Relaxed structures from a DFT study of Al(CH3)3Br adsorbed on Mo(321)

They can include metastable forms and reference structures, such as a clean host or a free molecule. Learned potentials proposed many of the starting structures, and made any amorphous part.

A slab (AlBrC3H9Mo66), relaxed in rev-vdW-DF2 with the first 30 atoms held:
80
Lattice="9.9571 0 0 -1.9914 11.1768 0 0 0 27.5" pbc="T T F"
Mo 0 0 6
Mo 7.966 1.863 6
Mo 5.974 3.726 6
Mo 3.983 5.588 6
Mo 1.991 7.451 6
Mo 0 9.314 6
Mo 2.987 0.532 6.841
Mo 0.996 2.395 6.841
Mo 8.961 4.258 6.841
Mo 6.97 6.121 6.841
Mo 4.978 7.983 6.841
Mo 2.987 9.846 6.841
Mo 5.974 1.065 7.683
Mo 3.983 2.927 7.683
Mo 1.991 4.79 7.683
Mo 0 6.653 7.683
Mo 7.966 8.516 7.683
Mo 5.974 10.379 7.683
Mo 8.961 1.597 8.525
Mo 6.97 3.46 8.525
Mo 4.978 5.322 8.525
Mo 2.987 7.185 8.525
Mo 0.996 9.048 8.525
Mo -0.996 10.911 8.525
Mo 3.983 0.266 9.366
Mo 1.991 2.129 9.366
Mo 0 3.992 9.366
Mo 7.966 5.854 9.366
Mo 5.974 7.717 9.366
Mo 3.983 9.58 9.366
Mo 6.979 0.803 10.205
Mo 4.993 2.672 10.209
Mo 3.002 4.543 10.228
Mo 1.023 6.384 10.228
Mo -0.976 8.243 10.231
Mo 6.982 10.103 10.211
Mo 0.018 10.617 11.029
Mo 0.032 1.304 11.05
Mo 7.992 3.177 11.056
Mo 6.013 5.048 11.068
Mo 4.018 6.915 11.091
Mo 2.036 8.746 11.076
Mo 4.982 0.016 11.84
Mo 3.006 1.857 11.872
Mo 1.033 3.707 11.899
Mo -0.951 5.574 11.901
Mo 7.007 7.459 11.914
Mo 4.994 9.32 11.904
Mo 7.995 0.504 12.728
Mo 5.978 2.379 12.765
Mo 4.002 4.19 12.759
Mo 0.019 7.954 12.787
Mo 7.954 9.817 12.784
Mo 2.02 6.101 12.861
Mo 0.973 10.409 13.431
Mo 0.975 1.088 13.464
Mo 8.917 2.936 13.462
Mo 6.928 4.824 13.471
Mo 4.963 6.67 13.493
Mo 3.031 8.632 13.55
Mo 1.953 3.362 14.229
Mo -0.071 5.215 14.236
Mo 3.945 1.53 14.265
Mo 7.957 7.092 14.272
Mo 4.029 10.945 14.313
Mo 5.971 9.161 14.379
C 3.159 6.828 14.948
H 2.333 6.063 15.083
H 4.048 6.357 15.457
H 2.851 7.681 15.61
Al 1.88 10.299 15.866
H 6.979 0.519 16.128
C 5.408 10.648 16.102
H 6.495 10.823 16.208
Br 7.111 7.927 16.518
H 5.04 10.134 17.002
H 0.893 8.847 17.736
C 1.681 9.616 17.702
H 2.616 9.164 18.071
H 1.399 10.421 18.397

A slab (AlBrC3H9Mo66), relaxed in rev-vdW-DF2 with the first 30 atoms held:
80
Lattice="9.9571 0 0 -1.9914 11.1768 0 0 0 27.5" pbc="T T F"
Mo 0 0 6
Mo 7.966 1.863 6
Mo 5.974 3.726 6
Mo 3.983 5.588 6
Mo 1.991 7.451 6
Mo 0 9.314 6
Mo 2.987 0.532 6.841
Mo 0.996 2.395 6.841
Mo 8.961 4.258 6.841
Mo 6.97 6.121 6.841
Mo 4.978 7.983 6.841
Mo 2.987 9.846 6.841
Mo 5.974 1.065 7.683
Mo 3.983 2.927 7.683
Mo 1.991 4.79 7.683
Mo 0 6.653 7.683
Mo 7.966 8.516 7.683
Mo 5.974 10.379 7.683
Mo 8.961 1.597 8.525
Mo 6.97 3.46 8.525
Mo 4.978 5.322 8.525
Mo 2.987 7.185 8.525
Mo 0.996 9.048 8.525
Mo -0.996 10.911 8.525
Mo 3.983 0.266 9.366
Mo 1.991 2.129 9.366
Mo 0 3.992 9.366
Mo 7.966 5.854 9.366
Mo 5.974 7.717 9.366
Mo 3.983 9.58 9.366
Mo 6.993 0.793 10.214
Mo 5 2.654 10.218
Mo 3.011 4.514 10.217
Mo 1.016 6.377 10.22
Mo -0.972 8.243 10.216
Mo 6.992 10.114 10.212
Mo 0.046 1.308 11.07
Mo 8.012 3.17 11.067
Mo 6.017 5.031 11.063
Mo 4.016 6.898 11.075
Mo 2.035 8.75 11.072
Mo 0.042 10.619 11.068
Mo 3.022 1.847 11.909
Mo 1.039 3.702 11.899
Mo -0.976 5.578 11.901
Mo 6.986 7.449 11.867
Mo 5.013 9.302 11.908
Mo 3.027 11.144 11.907
Mo 1.999 6.09 12.75
Mo 7.996 0.525 12.769
Mo 6.003 2.375 12.767
Mo 3.999 4.236 12.787
Mo 0.003 7.966 12.759
Mo 7.984 9.817 12.764
Mo 0.979 1.104 13.491
Mo 8.957 2.954 13.477
Mo 6.945 4.823 13.455
Mo 4.988 6.681 13.45
Mo 2.948 8.525 13.548
Mo 0.962 10.395 13.465
Mo 3.973 1.565 14.226
Mo -0.037 5.28 14.217
Mo 5.993 9.031 14.223
Mo 3.975 10.901 14.222
Mo 2.058 3.417 14.312
Mo 7.967 7.209 14.285
H 1.745 7.981 15.42
H 2.923 4.801 15.753
H 3.469 7.632 15.968
C 2.442 7.894 16.294
H 1.339 3.997 16.385
C 2.274 4.557 16.634
Br -0.858 6.304 16.572
H 2.465 8.858 16.823
H 2.86 3.938 17.332
Al 1.733 6.364 17.355
C 1.429 6.535 19.284
H 0.916 7.476 19.537
H 0.829 5.706 19.691
H 2.392 6.535 19.823

A slab (AlBrC3H9Mo66), relaxed in rev-vdW-DF2 with the first 30 atoms held:
80
Lattice="9.9571 0 0 -1.9914 11.1768 0 0 0 27.5" pbc="T T F"
Mo 0 0 6
Mo 7.966 1.863 6
Mo 5.974 3.726 6
Mo 3.983 5.588 6
Mo 1.991 7.451 6
Mo 0 9.314 6
Mo 2.987 0.532 6.841
Mo 0.996 2.395 6.841
Mo 8.961 4.258 6.841
Mo 6.97 6.121 6.841
Mo 4.978 7.983 6.841
Mo 2.987 9.846 6.841
Mo 5.974 1.065 7.683
Mo 3.983 2.927 7.683
Mo 1.991 4.79 7.683
Mo 0 6.653 7.683
Mo 7.966 8.516 7.683
Mo 5.974 10.379 7.683
Mo 8.961 1.597 8.525
Mo 6.97 3.46 8.525
Mo 4.978 5.322 8.525
Mo 2.987 7.185 8.525
Mo 0.996 9.048 8.525
Mo -0.996 10.911 8.525
Mo 3.983 0.266 9.366
Mo 1.991 2.129 9.366
Mo 0 3.992 9.366
Mo 7.966 5.854 9.366
Mo 5.974 7.717 9.366
Mo 3.983 9.58 9.366
Mo 6.994 0.804 10.225
Mo 4.992 2.659 10.228
Mo 2.998 4.512 10.219
Mo 1.007 6.388 10.207
Mo -0.977 8.255 10.214
Mo 6.993 10.121 10.212
Mo 5.996 5.029 11.031
Mo 0.038 1.329 11.095
Mo 7.998 3.173 11.055
Mo 4.018 6.891 11.058
Mo 2.02 8.765 11.059
Mo 0.038 10.638 11.075
Mo -0.991 5.587 11.848
Mo 3.016 1.865 11.934
Mo 1.006 3.726 11.911
Mo 6.994 7.449 11.881
Mo 5.014 9.291 11.891
Mo 3.022 11.162 11.892
Mo 7.966 0.509 12.741
Mo 2.022 6.101 12.728
Mo 5.999 2.373 12.783
Mo 3.976 4.237 12.791
Mo 0.003 7.965 12.765
Mo 7.977 9.823 12.768
Mo 6.967 4.816 13.443
Mo 0.964 1.088 13.522
Mo 4.96 6.679 13.466
Mo 2.957 8.536 13.463
Mo 0.961 10.412 13.484
Mo 9.019 2.978 13.601
Mo 5.955 8.997 14.224
Mo 3.959 10.844 14.216
Mo 4.009 1.493 14.28
Mo 0.057 5.355 14.307
Mo 7.924 7.127 14.26
Mo 2.004 3.586 14.374
C 9.598 1.627 15.412
H 0.258 0.675 15.482
H 8.593 1.256 15.683
Al 7.897 4.597 15.848
C 1.426 5.086 16.097
H 1.008 6.136 16.119
H 0.025 2.27 16.22
H 2.512 5.261 16.203
Br 3.248 2.418 16.511
H 1.057 4.573 16.998
C 7.721 4.04 17.727
H 7.941 2.967 17.842
H 6.688 4.212 18.07
H 8.397 4.603 18.39
